Relaxed structures from a DFT study of an In dangling bond (backed by two As and one O) near the interface of Al2O3 on In-terminated InAs(001)

They can include metastable forms and reference structures, such as a clean host or a free molecule. Learned potentials proposed many of the starting structures, and made any amorphous part.

A reaction's end (Al62As40HIn48O104, net moment 1 μB), relaxed in r2SCAN:
255
Lattice="12.2171 0 0 0 12.2171 0 -0.1269 -0.2775 28.9809" pbc="T T T"
In 3.368 5.472 0.045
O 10.37 10.317 0.16
In 2.766 0.078 0.373
In 6.43 8.781 0.446
In 6.181 2.9 0.612
In 9.195 12.175 0.591
In 12.071 9.114 0.72
As 1.519 4.21 1.459
As 4.539 7.382 1.579
As 7.718 4.678 1.731
As 10.572 7.244 1.755
As 4.466 1.42 1.89
As 10.836 1.479 1.895
As 1.578 10.601 1.946
As 7.531 10.645 1.92
In 0.072 5.844 3.148
In 9.151 8.97 3.238
In 9.217 3.095 3.262
In 6.076 6.034 3.297
In 3.136 8.939 3.28
In 2.972 3.009 3.35
In 6.015 12.123 3.444
In 0.032 12.118 3.475
As 1.53 7.424 4.748
As 7.66 1.486 4.778
As 4.567 4.489 4.841
As 7.6 7.54 4.845
As 10.658 10.501 4.824
As 1.544 1.453 4.94
As 10.763 4.483 4.857
As 4.548 10.503 4.892
In 9.147 5.991 6.335
In -0.006 8.959 6.323
In 9.123 12.087 6.324
In 6.095 2.93 6.361
In 12.177 2.924 6.444
In 3.033 5.99 6.398
In 6.116 9.031 6.432
In 3.041 12.068 6.412
As 4.583 1.388 7.91
As 10.622 1.38 7.909
As 1.5 4.454 7.937
As 7.617 4.467 7.882
As 4.585 7.492 7.935
As 10.662 7.48 7.902
As 1.479 10.528 7.874
As 7.617 10.595 7.935
In 3.016 2.892 9.433
In 9.097 2.925 9.435
In 9.122 9.006 9.431
In 3.065 9.071 9.405
In 12.157 12.05 9.402
In 6.09 5.936 9.476
In 12.128 5.917 9.467
In 6.084 12.104 9.497
As 1.535 7.476 10.835
As 10.648 10.541 10.944
As 1.443 1.375 10.951
As 7.588 1.452 11.027
As 4.557 4.367 10.983
As 10.603 4.381 11.049
As 7.611 7.474 10.998
As 4.518 10.601 11.013
In 0.051 8.996 12.345
In 2.982 5.938 12.394
In 2.979 -0.055 12.539
In 6.036 8.995 12.492
In 9.129 12.084 12.469
In 12.116 2.798 12.561
In 6.03 2.897 12.64
In 9.122 5.97 12.594
As 4.404 7.486 13.927
As 10.844 7.494 13.889
As 7.507 10.644 13.932
As 1.452 4.419 13.967
As 1.425 10.564 13.973
As 10.666 1.213 14.191
As 4.465 1.374 14.214
As 7.48 4.519 14.193
In 9.204 9.122 15.161
In 8.766 2.56 15.368
In 3.181 3.267 15.533
In 0.003 5.93 15.522
In 2.93 9.117 15.524
In 5.74 5.973 15.654
H 8.232 7.683 15.65
In 12.005 11.645 15.725
In 5.884 11.849 15.708
O 7.187 1.303 16.012
O 4.727 10.068 16.146
O 10.986 9.879 16.275
O 4.003 4.988 16.529
O 10.889 5.11 16.761
O 1.374 6.69 17.004
O 6.373 7.522 16.951
O 1.171 0.056 17.238
O 3.756 7.682 17.174
Al 5.149 8.739 17.235
O 2.357 2.607 17.348
O 8.27 9.785 17.281
O 8.907 2.649 17.421
O 1.725 9.611 17.488
Al 3.017 6.075 17.588
O 9.725 7.711 17.616
Al 7.936 8.045 17.611
Al 9.779 5.932 17.739
Al 7.228 1.338 17.779
O 11.431 1.753 17.796
O 8.128 5.322 17.791
O 5.985 0.052 17.949
Al 0.901 1.668 17.934
Al 10.72 9.179 17.864
Al 1.311 8.057 18.139
Al 1.832 11.125 18.398
O 8.627 0.444 18.458
Al 8.635 10.935 18.539
Al 8.178 3.77 18.556
O 5.68 9.594 18.637
Al 9.95 1.74 18.705
O 6.685 2.779 18.731
O 10.399 10.65 18.809
O 11.981 8.452 18.934
Al 2.9 3.128 18.971
O 2.585 4.869 18.979
Al 5.077 11.214 19.002
O 3.398 11.443 18.959
O 2.383 7.348 19.344
O 7.55 7.678 19.352
O 5.493 5.121 19.452
O 9.973 5.868 19.488
O 1.56 2.119 19.605
O 9.155 3.029 19.857
Al 6.341 6.496 19.94
O 0.752 11.513 19.892
O 8.013 10.201 19.972
O 4.194 2.63 20.093
Al 5.763 3.527 20.055
Al 6.545 9.15 20.228
Al 11.159 11.507 20.153
O 10.579 0.931 20.311
O 11.51 3.395 20.431
Al 1.911 5.702 20.446
O 0.194 6.186 20.367
O 5.244 7.817 20.409
Al 11.095 5.039 20.536
Al 11.622 7.832 20.591
Al 3.528 7.906 20.555
Al 9.025 6.618 20.835
O 5.526 10.776 20.783
Al 0.778 2.793 21.039
O 9.876 8.154 20.979
Al 10.051 2.394 21.346
O 7.43 6.073 21.29
O 2.949 9.399 21.273
Al 1.504 -0.076 21.425
Al 8.906 9.73 21.448
O 3.077 6.513 21.534
O 10.583 10.534 21.531
O 3.258 0.069 21.642
O 6.645 3.583 21.595
O 1.647 4.234 21.594
O 5.87 1.078 21.672
Al 4.171 1.642 21.651
O 10.074 5.513 21.881
Al 4.059 10.646 21.925
O 0.275 8.277 22.007
O 7.343 8.8 21.973
O 0.813 1.394 22.109
O 8.724 1.691 22.345
Al 6.558 11.732 22.262
O 8.247 11.168 22.355
O 0.823 10.924 22.489
Al 7.016 2.17 22.619
Al 1.647 9.323 22.575
Al 7.047 5.132 22.744
O 3.73 2.719 22.919
O 10.98 2.956 22.871
O 5.246 5.174 23.042
Al 4.011 6.428 23.006
Al 11.394 10.765 23.102
O 5.32 10.919 23.187
O 4.841 7.916 23.275
Al 8.946 0.22 23.426
Al 1.435 4.572 23.372
O 10.823 0.221 23.502
O 0.07 5.624 23.45
Al 6.565 8.167 23.451
Al 12.038 1.686 23.634
O 8.41 4.316 23.552
Al 10.421 4.975 23.588
O 2.973 10.343 23.624
O 7.12 0.58 23.785
Al -0.06 7.449 23.811
Al 4.707 3.725 23.913
O 1.737 8.189 23.913
O 2.787 5.564 24.047
O 7.236 6.611 24.031
O 6.214 2.799 24.172
O 11.441 9.375 24.186
O 0.989 3.149 24.327
O 10.379 6.733 24.323
Al 4.211 11.282 24.455
O 6.684 9.108 25.04
O 8.935 11.421 24.967
O 4.359 0.661 25.062
Al 2.667 9.128 25.112
O 0.627 0.847 25.224
Al 8.381 3.623 25.156
Al 6.44 1.285 25.322
O 10.149 4.07 25.262
O 4.42 4.502 25.571
Al 7.545 10.528 25.639
Al 3.314 5.916 25.734
O 0.198 7.498 25.731
Al 7.322 6.265 25.79
O 3.6 7.698 25.817
O 4.209 10.111 25.785
O 8.135 2.009 25.888
Al 1.21 2.414 25.906
Al 11.886 9.274 25.926
O 1.399 10.084 26.011
O 7.145 4.503 26.131
Al 10.457 6.859 26.066
Al 5.253 8.42 26.192
O 6.409 11.765 26.194
O 11.374 10.935 26.444
Al 0.714 11.726 26.41
Al 9.765 11.503 26.526
Al 3.999 1.369 26.635
O 5.967 6.903 26.636
O 5.573 2.18 26.729
O 8.862 6.34 26.664
O 2.668 2.39 26.779
Al 5.581 3.961 26.765
Al 10.855 4.046 26.858
O 10.48 8.468 26.857
O -0.046 2.918 27.064
O 2.229 5.659 27.099
O 8.512 10.32 27.125
Al 5.102 10.982 27.096
O 11.414 5.689 27.176
Al 0.733 6.645 27.222
O 9.784 0.603 27.645
Al 8.702 2.002 27.606
O 4.03 -0.05 27.746
O 5.56 9.428 27.707
O 9.532 3.554 27.903
O 1.081 0.255 27.984
Al 9.3 9.04 28.044
O 5.016 4.203 28.407
O 0.923 7.827 28.419
O 8.17 7.89 28.747
O 7.607 1.447 28.843
In 8.861 5.808 28.782
In 0.128 1.965 28.946

A reaction's end (Al62As40H3In48O104, net moment 1 μB), relaxed in HSE06:
257
Lattice="12.2171 0 0 0 12.2171 0 -0.1269 -0.2775 28.9809" pbc="T T T"
In 3.313 5.463 0.016
In 2.684 0.226 0.309
In 6.302 8.8 0.504
In 11.992 9.101 0.497
In 6.128 2.994 0.564
In 9.287 11.825 0.638
In 8.854 6.41 1.092
As 1.419 4.198 1.44
As 4.467 7.339 1.645
As 1.499 10.614 1.796
As 10.753 1.358 1.886
As 4.422 1.494 1.865
As 7.442 10.619 1.996
As 7.516 4.522 2.167
As 10.793 7.561 2.24
In 3.022 8.976 3.232
In 2.883 3.015 3.337
In 0.148 5.763 3.306
In 9.191 2.901 3.414
In 0.04 12.091 3.445
In 5.922 12.168 3.447
In 5.891 6.067 3.519
In 9.065 9.141 3.522
As 1.527 7.459 4.831
As 1.5 1.441 4.946
As 7.564 1.42 4.9
As 10.713 4.431 4.905
As 4.466 10.512 4.873
As 4.41 4.46 4.956
As 7.529 7.555 4.959
As 10.666 10.619 4.973
In 6.021 2.938 6.425
In 9.11 5.97 6.382
In 12.177 8.965 6.389
In 2.998 12.072 6.427
In 12.155 2.906 6.482
In 2.97 6.023 6.509
In 6.026 9.082 6.476
In 9.078 12.118 6.466
As 7.568 4.468 7.924
As 10.618 7.474 7.936
As 1.45 10.546 7.916
As 4.523 1.381 7.954
As 10.6 1.415 7.991
As 1.442 4.451 7.993
As 4.551 7.519 7.999
As 7.557 10.593 7.999
In 12.134 12.059 9.447
In 2.979 2.901 9.473
In 9.061 2.953 9.488
In 12.08 5.92 9.507
In 6.062 5.955 9.513
In 9.085 9.002 9.464
In 3.028 9.095 9.451
In 6.041 12.123 9.54
As 1.499 7.482 10.851
As 1.417 1.385 10.988
As 4.53 4.379 11.004
As 7.589 7.478 11.032
As 10.617 10.544 10.963
As 4.488 10.617 11.048
As 7.559 1.464 11.055
As 10.569 4.398 11.095
In 2.954 5.951 12.4
In 0.026 9.004 12.355
In 9.109 -0.12 12.48
In 6.023 9.017 12.502
In 2.963 -0.032 12.566
In 12.094 2.812 12.585
In 9.101 5.989 12.63
In 6.011 2.918 12.653
As 4.381 7.51 13.911
As 10.834 7.507 13.904
As 7.495 10.658 13.939
As 1.439 4.431 13.973
As 1.416 10.567 13.968
As 10.649 1.221 14.195
As 4.458 1.395 14.223
As 7.463 4.53 14.205
In 9.209 9.151 15.155
In 8.759 2.577 15.376
In 3.173 3.284 15.531
In 0.001 5.944 15.524
In 2.941 9.144 15.514
In 5.716 6.004 15.619
H 8.236 7.712 15.643
In 12.008 11.655 15.709
In 5.884 11.876 15.71
O 7.192 1.321 16.012
O 4.735 10.082 16.126
O 10.984 9.905 16.265
O 4.002 5.011 16.497
O 10.881 5.129 16.742
O 6.38 7.533 16.918
O 1.382 6.702 16.988
O 3.762 7.698 17.143
O 1.165 0.063 17.22
Al 5.158 8.75 17.211
O 2.379 2.605 17.342
O 8.3 9.8 17.268
O 8.923 2.652 17.421
O 1.737 9.619 17.473
Al 3.024 6.093 17.567
O 9.732 7.718 17.596
Al 7.945 8.064 17.578
Al 9.787 5.942 17.74
Al 7.252 1.341 17.776
O 11.454 1.784 17.796
O 8.149 5.32 17.829
Al 10.724 9.185 17.846
O 6.002 0.06 17.934
Al 0.918 1.673 17.928
Al 1.329 8.065 18.124
O 8.653 0.448 18.444
Al 1.844 11.135 18.375
Al 8.659 10.943 18.53
Al 8.204 3.762 18.569
O 5.695 9.61 18.605
Al 9.975 1.744 18.704
O 6.714 2.773 18.738
O 10.417 10.649 18.804
O 2.608 4.87 18.946
O 11.991 8.448 18.905
O 3.412 11.46 18.919
Al 2.924 3.131 18.961
Al 5.088 11.221 18.982
O 2.412 7.351 19.316
O 7.558 7.701 19.31
O 5.521 5.115 19.434
O 10.024 5.891 19.481
O 1.585 2.123 19.591
O 9.195 3.029 19.858
Al 6.375 6.498 19.888
O 0.771 11.521 19.868
Al 5.788 3.531 20.047
O 8.021 10.22 19.956
O 4.219 2.635 20.085
Al 11.18 11.506 20.145
Al 6.56 9.151 20.19
O 10.604 0.929 20.3
O 0.226 6.175 20.337
O 5.263 7.812 20.349
Al 1.937 5.698 20.41
O 11.535 3.391 20.46
Al 11.127 5.036 20.53
Al 3.555 7.904 20.542
Al 11.63 7.814 20.556
Al 9.062 6.617 20.826
O 5.532 10.782 20.757
Al 0.814 2.791 21.028
O 9.889 8.161 20.955
O 7.463 6.071 21.237
O 2.972 9.408 21.239
Al 1.53 -0.07 21.395
Al 10.084 2.384 21.352
Al 8.916 9.731 21.423
O 3.094 6.499 21.495
O 10.594 10.534 21.517
O 3.284 0.083 21.616
Al 4.221 1.64 21.636
O 6.683 3.576 21.577
O 1.7 4.225 21.562
O 5.917 1.079 21.652
O 10.111 5.528 21.864
O 7.345 8.804 21.928
Al 4.076 10.652 21.913
O 0.291 8.269 21.961
O 0.824 1.388 22.083
Al 6.588 11.729 22.231
O 8.759 1.669 22.343
O 8.264 11.158 22.349
O 0.841 10.924 22.448
Al 1.652 9.327 22.508
Al 7.065 2.166 22.598
Al 7.082 5.144 22.701
O 3.842 2.695 22.933
O 10.983 2.954 22.9
O 5.281 5.168 22.993
Al 4.03 6.401 22.957
Al 11.416 10.761 23.081
O 4.822 7.909 23.164
O 5.351 10.925 23.159
Al 1.485 4.574 23.339
Al 8.971 0.194 23.439
O 0.113 5.608 23.414
Al 6.532 8.156 23.376
O 10.842 0.205 23.493
O 8.461 4.348 23.5
Al 12.064 1.681 23.618
Al 10.426 4.975 23.571
O 3.008 10.387 23.597
O 7.148 0.578 23.781
Al 0.001 7.432 23.777
O 1.772 8.224 23.845
Al 4.798 3.732 23.907
O 2.831 5.564 24.027
O 7.237 6.626 23.962
O 6.357 2.859 24.181
O 1.065 3.125 24.245
O 11.488 9.369 24.157
O 10.451 6.739 24.275
Al 4.263 11.3 24.438
O 4.496 0.672 25.048
O 6.58 9.085 24.959
O 8.93 11.348 24.954
Al 8.329 3.62 25.093
Al 2.671 9.168 25.056
O 0.645 0.869 25.191
Al 6.498 1.279 25.327
O 10.072 4.14 25.295
O 4.503 4.53 25.535
Al 7.495 10.467 25.537
Al 3.386 5.947 25.708
Al 7.329 6.403 25.745
O 0.332 7.494 25.677
Al 1.321 2.421 25.832
O 3.574 7.744 25.764
O 4.213 10.148 25.777
O 8.185 2.011 25.886
Al 11.978 9.268 25.876
Al 10.477 6.898 26.003
O 1.428 10.128 25.992
O 7.269 4.625 26.148
Al 5.211 8.436 26.159
O 6.457 11.734 26.22
O 11.384 10.917 26.405
Al 0.686 11.765 26.386
O 5.866 6.877 26.531
O 8.772 7.031 26.535
Al 9.706 11.19 26.548
Al 4.106 1.384 26.612
O 5.642 2.248 26.689
O 2.769 2.374 26.697
Al 5.672 4.044 26.745
Al 10.933 4.007 26.798
O 10.719 8.441 26.901
O 8.443 9.955 26.927
O 0.168 3.069 26.967
O 2.284 5.661 27.058
O 11.379 5.693 27.074
Al 5.114 10.982 27.101
Al 0.74 6.594 27.167
Al 8.74 1.825 27.599
O 4.061 -0.021 27.742
O 9.51 0.237 27.705
O 5.519 9.403 27.711
Al 9.127 8.563 27.762
O 10.016 3.013 27.928
H 8.823 5.497 27.928
O 0.975 0.346 27.953
H 8.98 4.839 28.29
O 5.04 4.27 28.376
O 0.923 7.599 28.523
O 7.554 1.673 28.826
In 12.011 2.071 28.814
O 8.027 7.726 28.944
O 10.035 9.725 28.97

A reaction's end (Al62As40H3In48O104, net moment 1 μB), relaxed in HSE06:
257
Lattice="12.2171 0 0 0 12.2171 0 -0.1269 -0.2775 28.9809" pbc="T T T"
In 3.234 5.424 0.029
In 2.683 0.164 0.322
In 6.197 2.813 0.416
In 6.309 8.746 0.491
In 11.909 9.08 0.482
In 9.02 6.194 0.582
In 9.115 11.896 0.557
As 1.355 4.169 1.454
As 4.428 7.321 1.614
As 4.435 1.478 1.835
As 1.465 10.567 1.782
As 10.724 1.27 1.894
As 7.581 4.518 2.032
As 7.42 10.565 2.003
As 10.671 7.462 2.119
In 0.09 5.793 3.24
In 3.013 8.953 3.204
In 9.2 2.886 3.347
In 2.877 3.01 3.301
In 5.892 6.013 3.404
In 9.057 9.045 3.438
In 0.032 12.035 3.447
In 5.91 12.127 3.422
As 1.512 7.431 4.797
As 1.503 1.412 4.914
As 7.568 1.401 4.853
As 4.431 4.434 4.91
As 10.708 4.412 4.869
As 7.512 7.488 4.902
As 4.449 10.483 4.861
As 10.634 10.549 4.93
In 9.099 5.938 6.342
In 6.031 2.913 6.387
In 12.152 2.88 6.439
In 12.165 8.937 6.356
In 6.027 9.031 6.425
In 2.987 12.049 6.407
In 9.073 12.081 6.415
In 2.974 5.992 6.457
As 4.525 1.36 7.924
As 7.567 4.441 7.904
As 10.609 7.443 7.907
As 1.439 10.517 7.893
As 10.591 1.386 7.951
As 1.442 4.427 7.957
As 4.542 7.492 7.967
As 7.548 10.559 7.958
In 2.981 2.883 9.445
In 9.084 8.984 9.434
In 3.025 9.071 9.428
In 12.124 12.039 9.42
In 9.063 2.925 9.463
In 6.059 5.936 9.486
In 12.083 5.899 9.478
In 6.042 12.098 9.508
As 1.495 7.462 10.834
As 10.612 10.525 10.946
As 1.414 1.368 10.965
As 7.555 1.442 11.034
As 4.527 4.364 10.985
As 7.586 7.464 11.009
As 4.485 10.601 11.026
As 10.569 4.379 11.073
In 0.024 8.987 12.342
In 2.954 5.938 12.391
In 6.026 9.008 12.49
In 9.105 12.081 12.469
In 2.962 -0.044 12.553
In 12.098 2.801 12.573
In 6.011 2.905 12.638
In 9.103 5.978 12.613
As 4.377 7.507 13.897
As 10.831 7.498 13.898
As 7.491 10.651 13.937
As 1.435 4.426 13.973
As 1.415 10.554 13.96
As 10.644 1.213 14.184
As 4.452 1.393 14.215
As 7.459 4.524 14.193
In 9.208 9.148 15.159
In 8.758 2.574 15.379
In 3.173 3.289 15.54
In 0.004 5.947 15.534
In 2.942 9.141 15.522
In 5.715 6.015 15.617
H 8.249 7.704 15.642
In 12.014 11.652 15.706
In 5.882 11.881 15.716
O 7.189 1.324 16.014
O 4.739 10.085 16.117
O 10.984 9.906 16.264
O 4.002 5.021 16.5
O 10.9 5.143 16.773
O 6.386 7.549 16.903
O 1.389 6.717 16.987
O 3.769 7.708 17.132
O 1.154 0.073 17.222
Al 5.164 8.762 17.213
O 8.304 9.803 17.27
O 2.383 2.611 17.351
O 8.914 2.655 17.423
O 1.737 9.63 17.478
Al 3.028 6.106 17.579
O 9.733 7.725 17.609
Al 7.946 8.067 17.591
Al 7.253 1.351 17.782
O 11.452 1.807 17.806
O 8.162 5.328 17.834
Al 9.799 5.952 17.77
O 6.002 0.068 17.935
Al 0.916 1.684 17.938
Al 10.724 9.194 17.851
Al 1.33 8.075 18.132
O 8.654 0.454 18.447
Al 1.841 11.149 18.382
Al 8.661 10.949 18.534
Al 8.203 3.771 18.576
O 5.686 9.624 18.611
Al 9.974 1.753 18.716
O 6.716 2.779 18.751
O 10.421 10.66 18.807
O 11.99 8.453 18.907
O 3.41 11.485 18.909
Al 2.927 3.14 18.973
O 2.612 4.88 18.954
Al 5.084 11.238 18.993
O 2.424 7.36 19.316
O 7.541 7.714 19.311
O 5.536 5.124 19.447
O 10.026 5.9 19.514
O 1.584 2.136 19.599
O 9.201 3.042 19.86
Al 6.376 6.51 19.916
O 0.771 11.541 19.875
O 8.022 10.223 19.957
O 4.22 2.652 20.1
Al 5.794 3.539 20.068
Al 6.556 9.164 20.197
Al 11.178 11.517 20.156
O 10.602 0.94 20.31
O 0.23 6.18 20.344
Al 1.942 5.704 20.425
O 5.26 7.825 20.359
O 11.534 3.396 20.5
Al 11.133 5.044 20.562
Al 11.627 7.821 20.559
Al 3.555 7.919 20.557
O 5.529 10.803 20.765
Al 9.073 6.611 20.875
Al 0.825 2.803 21.043
O 9.886 8.163 20.973
O 2.974 9.432 21.237
O 7.463 6.085 21.265
Al 1.527 -0.047 21.408
Al 10.084 2.399 21.369
Al 8.912 9.742 21.431
O 3.094 6.512 21.507
O 10.59 10.543 21.524
O 3.281 0.107 21.62
O 6.68 3.594 21.602
O 1.71 4.233 21.576
O 5.914 1.108 21.677
Al 4.217 1.665 21.66
O 10.109 5.514 21.898
O 0.298 8.283 21.95
O 7.343 8.82 21.936
Al 4.073 10.674 21.932
O 0.819 1.408 22.106
Al 6.587 11.758 22.24
O 8.757 1.682 22.346
O 8.258 11.18 22.342
Al 1.647 9.343 22.496
O 0.838 10.941 22.451
Al 7.068 2.192 22.635
Al 7.075 5.158 22.735
O 10.966 2.979 22.945
O 3.823 2.72 22.953
O 5.274 5.18 23.024
Al 4.026 6.42 22.978
Al 11.416 10.769 23.09
O 4.822 7.929 23.161
O 5.353 10.961 23.172
Al 8.973 0.206 23.438
Al 1.501 4.582 23.361
O 0.133 5.62 23.41
Al 6.53 8.169 23.385
O 10.846 0.22 23.495
O 8.436 4.331 23.539
Al 12.059 1.702 23.649
Al 10.441 4.953 23.608
O 3.015 10.422 23.597
O 7.158 0.598 23.803
Al 0.018 7.436 23.791
O 1.799 8.237 23.821
Al 4.78 3.749 23.943
O 7.228 6.639 23.973
O 2.845 5.571 24.054
O 6.322 2.853 24.219
O 11.502 9.366 24.151
O 1.055 3.147 24.282
O 10.474 6.726 24.294
Al 4.264 11.334 24.453
O 8.94 11.343 24.938
O 6.575 9.1 24.966
Al 2.677 9.183 25.047
O 4.502 0.708 25.078
O 0.619 0.901 25.23
Al 8.312 3.641 25.152
Al 6.476 1.291 25.349
O 10.046 4.149 25.36
Al 7.493 10.489 25.529
O 4.495 4.521 25.578
Al 3.407 5.961 25.74
O 0.389 7.537 25.67
Al 7.31 6.422 25.763
O 3.571 7.764 25.764
O 4.219 10.168 25.777
O 8.142 2.025 25.939
Al 1.276 2.461 25.884
Al 12.002 9.267 25.875
Al 10.438 6.903 26.019
O 1.453 10.153 25.987
O 7.234 4.653 26.164
Al 5.203 8.454 26.166
O 6.451 11.747 26.223
O 11.41 10.903 26.377
Al 0.693 11.774 26.397
O 5.831 6.881 26.539
O 8.738 7.128 26.482
Al 9.737 11.174 26.526
Al 4.084 1.404 26.646
O 2.734 2.372 26.733
O 5.639 2.249 26.791
Al 5.656 4.077 26.826
Al 10.866 4.049 26.9
O 10.727 8.447 26.908
O 8.432 10 26.928
O 0.123 3.092 27.034
O 11.42 5.722 27.035
O 2.283 5.683 27.073
Al 5.115 10.988 27.111
Al 0.752 6.632 27.16
Al 8.738 1.75 27.613
O 4.045 -0.026 27.749
O 9.659 0.251 27.651
Al 9.104 8.595 27.749
O 5.51 9.409 27.722
O 0.963 0.335 27.988
O 10.002 2.925 27.978
H 9.284 5.152 28.096
O 4.904 4.241 28.415
O 0.915 7.634 28.525
In 11.879 1.98 28.787
H 7.351 3.842 28.771
O 7.62 1.239 28.87
O 8.025 7.747 28.926
O 9.991 9.778 28.951
